Relaxed structures: P6/mmm TaB2(0001) on P63mc GaN(10-10)

2 cells of TaB2(0001) on 1 of GaN(10-10), with [11-20] along [1-210]; the film is strained by +3.3% and −2.9% in the plane and +0.0% along its normal. The learned potential PET-MAD placed the film on the substrate, for up to three pairs of terminations. DFT then relaxed up to 6 Å on each side of the interface, with the rest of the substrate held and the rest of the film rigid, and the same atoms of each slab alone.

The strained slab of P6/mmm TaB2(0001) alone (16 B and 8 Ta atoms), relaxed in r2SCAN+rVV10:
24
Lattice="3.1824 0 0 0 5.1828 0 0 0 25.6" pbc="T T F"
Ta 1.59 0.652 7.134
Ta 3.181 3.243 7.134
B 3.181 1.516 8.632
B 1.589 2.378 8.632
B 1.589 4.107 8.632
B 3.181 4.97 8.632
Ta 1.589 0.651 10.289
Ta 3.181 3.243 10.289
B 3.18 1.517 11.957
B 1.59 2.377 11.958
B 1.589 4.109 11.957
B 3.181 4.968 11.958
Ta 1.589 0.651 13.613
Ta 3.18 3.243 13.613
B 3.18 1.516 15.253
B 1.589 2.378 15.253
B 1.589 4.107 15.253
B 3.181 4.969 15.253
Ta 1.59 0.65 16.89
Ta 3.181 3.242 16.89
B 0 1.509 18.518
B 1.592 2.382 18.517
B 1.591 4.1 18.518
B 0.001 4.973 18.517

The interface (16 B, 14 Ga, 14 N and 8 Ta atoms), relaxed in r2SCAN+rVV10:
52
Lattice="3.1824 0 0 0 5.1828 0 0 0 44.8" pbc="T T F"
N 0.001 3.224 7.002
Ga 3.181 5.015 7.266
Ga 1.593 2.605 7.807
N 1.591 0.658 7.881
N 1.592 3.223 9.727
Ga 1.59 5.163 9.781
N 3.181 0.646 10.645
Ga 0.001 2.606 10.635
Ga 0 0 12.483
N 0 3.23 12.483
N 1.591 0.639 13.402
Ga 1.591 2.591 13.402
Ga 1.591 0 15.239
N 1.591 3.23 15.239
N 0 0.639 16.158
Ga 0 2.591 16.158
Ga 0 0 17.995
N 0 3.23 17.995
N 1.591 0.639 18.914
Ga 1.591 2.591 18.914
N 1.591 3.24 20.73
Ga 1.591 0.007 20.76
Ga 0 2.604 21.638
N 0 0.652 21.692
N 0 3.256 23.439
Ga 0 0.015 23.54
Ga 1.591 2.659 24.415
N 1.591 0.659 24.502
B 1.591 0.277 26.03
B 1.591 3.642 26.349
B 0 2.798 26.412
B 0 1.13 26.574
Ta 0 4.56 27.958
Ta 1.591 1.928 28.072
B 1.592 0.213 29.635
B 1.592 3.679 29.647
B 0 1.075 29.671
B 0 2.816 29.658
Ta 1.591 1.946 31.304
Ta 0 4.537 31.304
B 1.591 0.221 32.959
B 0.001 1.08 32.96
B 0 2.812 32.959
B 1.592 3.671 32.96
Ta 1.592 1.945 34.614
Ta 0.001 4.537 34.614
B 1.591 0.221 36.278
B 3.181 1.079 36.277
B 0 2.813 36.278
B 1.59 3.67 36.277
Ta 1.59 1.946 37.835
Ta 3.181 4.537 37.835

The strained slab of P6/mmm TaB2(0001) alone (16 B and 8 Ta atoms), relaxed in r2SCAN+rVV10:
24
Lattice="3.1824 0 0 0 5.1828 0 0 0 25.6" pbc="T T F"
B 1.59 0.259 7.081
B 3.181 1.117 7.081
B 3.181 2.85 7.081
B 1.59 3.709 7.081
Ta 1.59 1.984 8.735
Ta 3.181 4.575 8.735
B 1.59 0.257 10.344
B 3.181 1.119 10.344
B 3.181 2.848 10.344
B 1.59 3.711 10.344
Ta 1.59 1.984 11.986
Ta 3.181 4.575 11.986
B 1.59 0.258 13.642
B 3.182 1.118 13.642
B 3.181 2.85 13.642
B 1.591 3.709 13.642
Ta 1.591 1.983 15.296
Ta 3.182 4.574 15.296
B 1.59 0.259 16.96
B 3.18 1.117 16.959
B 3.181 2.85 16.96
B 1.589 3.708 16.959
Ta 1.589 1.984 18.517
Ta 3.18 4.575 18.517
